Relaxed surfaces of Mg2Pd6P (Immm)

Miller indices refer to the conventional cell with roughly a = 5.8 Å, b = 6.1 Å, c = 8.4 Å. A slab's termination, or an adsorbate's site, needn't be the most stable one. Unless it was free, the lattice is the bulk crystal's, which may come from another functional.

A (110) slab (6 Mg, 3 P and 18 Pd atoms), relaxed in r2SCAN with the first 9 atoms held:
27
Lattice="5.8768 0 0 0.0133 5.8768 0 0 0 24.8693" pbc="T T F"
Pd 2.89 0.135 11.345
Pd 0.142 2.889 11.345
Pd 2.898 2.891 11.318
P 4.461 4.451 11.345
Pd 0.134 0.133 11.371
Pd 1.538 1.534 13.297
Mg 4.482 1.571 13.424
Mg 1.581 4.478 13.424
Pd 4.525 4.515 13.551
P 1.5 1.497 6.941
Pd 3.053 3.046 7.336
Pd 5.831 3.051 7.329
Pd 3.065 5.824 7.329
Pd 5.837 5.824 7.327
Mg 4.449 1.5 9.219
Mg 1.51 4.446 9.219
Pd 4.449 4.439 9.17
Pd 1.499 1.496 9.308
Pd 0.007 0.007 15.505
Pd 3.124 0.002 15.496
P 1.569 1.566 15.531
Pd 0.009 3.124 15.496
Pd 3.132 3.125 15.488
Mg 4.512 1.562 17.378
Mg 1.572 4.509 17.378
Pd 4.507 4.497 17.426
Pd 1.589 1.585 17.709

A (001) slab (6 Mg, 3 P and 18 Pd atoms), relaxed in r2SCAN with the first 9 atoms held:
27
Lattice="5.7966 0 0 0 5.9692 0 0 0 24.8273" pbc="T T F"
Pd 0 2.985 11.311
Mg 0 0 11.419
Mg 2.898 2.985 11.463
Pd 2.898 0 11.571
Pd 1.519 1.382 13.516
Pd 4.277 1.382 13.516
P 0 2.985 13.516
Pd 1.519 4.587 13.516
Pd 4.277 4.587 13.516
Pd 2.898 0 7.16
Pd 0 2.985 7.446
Mg 0 0 7.517
Mg 2.898 2.985 7.471
P 2.898 0 9.337
Pd 1.377 1.601 9.371
Pd 4.419 1.601 9.371
Pd 1.377 4.368 9.371
Pd 4.419 4.368 9.371
Pd 2.898 0 15.548
Mg 2.898 2.985 15.625
Mg 0 0 15.658
Pd 0 2.985 15.69
Pd 1.381 1.588 17.527
Pd 4.415 1.588 17.527
Pd 1.381 4.381 17.527
Pd 4.415 4.381 17.527
P 2.898 0 17.909

A (031) slab (24 Mg, 12 P and 72 Pd atoms), relaxed in r2SCAN:
108
Lattice="11.5931 0 0 2.8983 12.8052 0 0 0 25.9295" pbc="T T F"
Pd 1.567 6.543 7.424
Pd 4.25 6.574 7.396
P 2.887 8.587 7.375
Pd 2.886 10.931 7.878
Pd 10.039 4.891 8.045
Pd 7.329 4.968 8.001
Mg 5.893 11.192 7.982
Pd 8.705 11.206 8.045
Mg 11.5 11.199 7.989
P 5.122 4.846 8.557
P 12.258 4.79 8.556
Pd 12.789 8.947 8.819
Pd 4.589 8.958 8.809
Pd 11.641 2.589 8.883
Pd 5.752 2.675 8.87
Mg 8.683 2.68 8.875
Pd 7.318 8.998 8.865
Pd 10.072 8.995 8.875
Mg 2.883 2.602 8.992
Pd 1.354 0.197 9.219
Pd 10.242 0.235 9.187
Pd 7.161 0.374 9.344
Pd 4.433 0.339 9.352
Mg 8.701 6.649 9.71
Pd 5.87 6.685 9.744
Pd 11.515 6.658 9.734
Mg 2.897 6.636 9.77
Mg 2.892 10.717 10.543
Pd 5.8 10.657 10.635
Mg 8.7 10.725 10.607
Pd 1.465 4.317 10.67
Pd 4.308 4.348 10.663
Pd 7.28 4.343 10.673
Pd 10.122 4.31 10.694
Pd 11.588 10.636 10.652
P 8.771 0.063 10.842
P 2.836 0.085 10.873
Pd 12.941 8.342 11.441
Pd 4.448 8.37 11.442
Mg 5.805 2.02 11.494
Mg 11.582 1.987 11.519
Pd 7.156 8.416 11.467
Pd 10.24 8.387 11.472
Pd 2.904 2.139 11.735
Pd 8.683 2.123 11.661
Pd 2.888 5.887 12.478
Pd 8.698 5.895 12.494
Mg 5.809 6.006 12.464
Mg 11.576 5.997 12.461
Pd 7.281 12.424 12.479
Pd 10.117 12.434 12.468
Pd 13.075 12.441 12.538
Pd 4.322 12.431 12.551
P 2.901 8.081 12.958
P 8.692 8.065 12.972
Pd 7.271 3.715 13.378
Pd 10.111 3.705 13.392
Pd 2.896 10.251 13.435
Pd 1.476 3.712 13.462
Pd 4.312 3.722 13.451
Mg 5.784 10.14 13.466
Mg 11.61 10.149 13.468
Pd 8.705 10.259 13.452
Pd 5.791 1.202 14.195
Pd 11.605 1.218 14.268
Mg 2.889 1.32 14.436
Mg 8.706 1.354 14.411
Pd 4.437 7.73 14.463
Pd 7.145 7.776 14.488
Pd 10.245 7.804 14.488
Pd 12.947 7.759 14.457
P 5.859 3.256 15.056
P 11.517 3.278 15.088
Pd 13.064 11.836 15.236
Mg 2.893 5.421 15.322
Pd 5.793 5.489 15.295
Pd 11.598 5.51 15.278
Pd 4.313 11.803 15.257
Pd 7.286 11.798 15.266
Pd 10.128 11.829 15.259
Mg 8.701 5.429 15.386
Mg 2.892 9.497 16.22
Pd 5.723 9.461 16.185
Mg 8.696 9.51 16.159
Pd 11.671 9.488 16.196
Pd 1.534 2.967 16.585
Pd 4.262 3.001 16.577
Pd 7.34 3.144 16.711
Pd 10.046 3.105 16.742
Mg 5.812 0.739 16.938
Pd 8.647 0.752 17.046
Pd 2.943 0.666 17.06
Mg 11.605 0.661 17.054
Pd 4.275 7.148 17.064
Pd 7.004 7.188 17.121
Pd 10.397 7.199 17.11
Pd 13.115 7.151 17.054
P 6.471 11.3 17.373
P 10.929 11.356 17.374
Pd 2.888 4.94 17.884
Mg 11.686 4.947 17.94
Mg 5.7 4.954 17.948
Pd 4.264 11.178 17.929
Pd 13.147 11.255 17.884
Pd 8.707 5.215 18.051
Pd 7.343 9.572 18.533
Pd 10.026 9.603 18.505
P 8.706 7.559 18.555
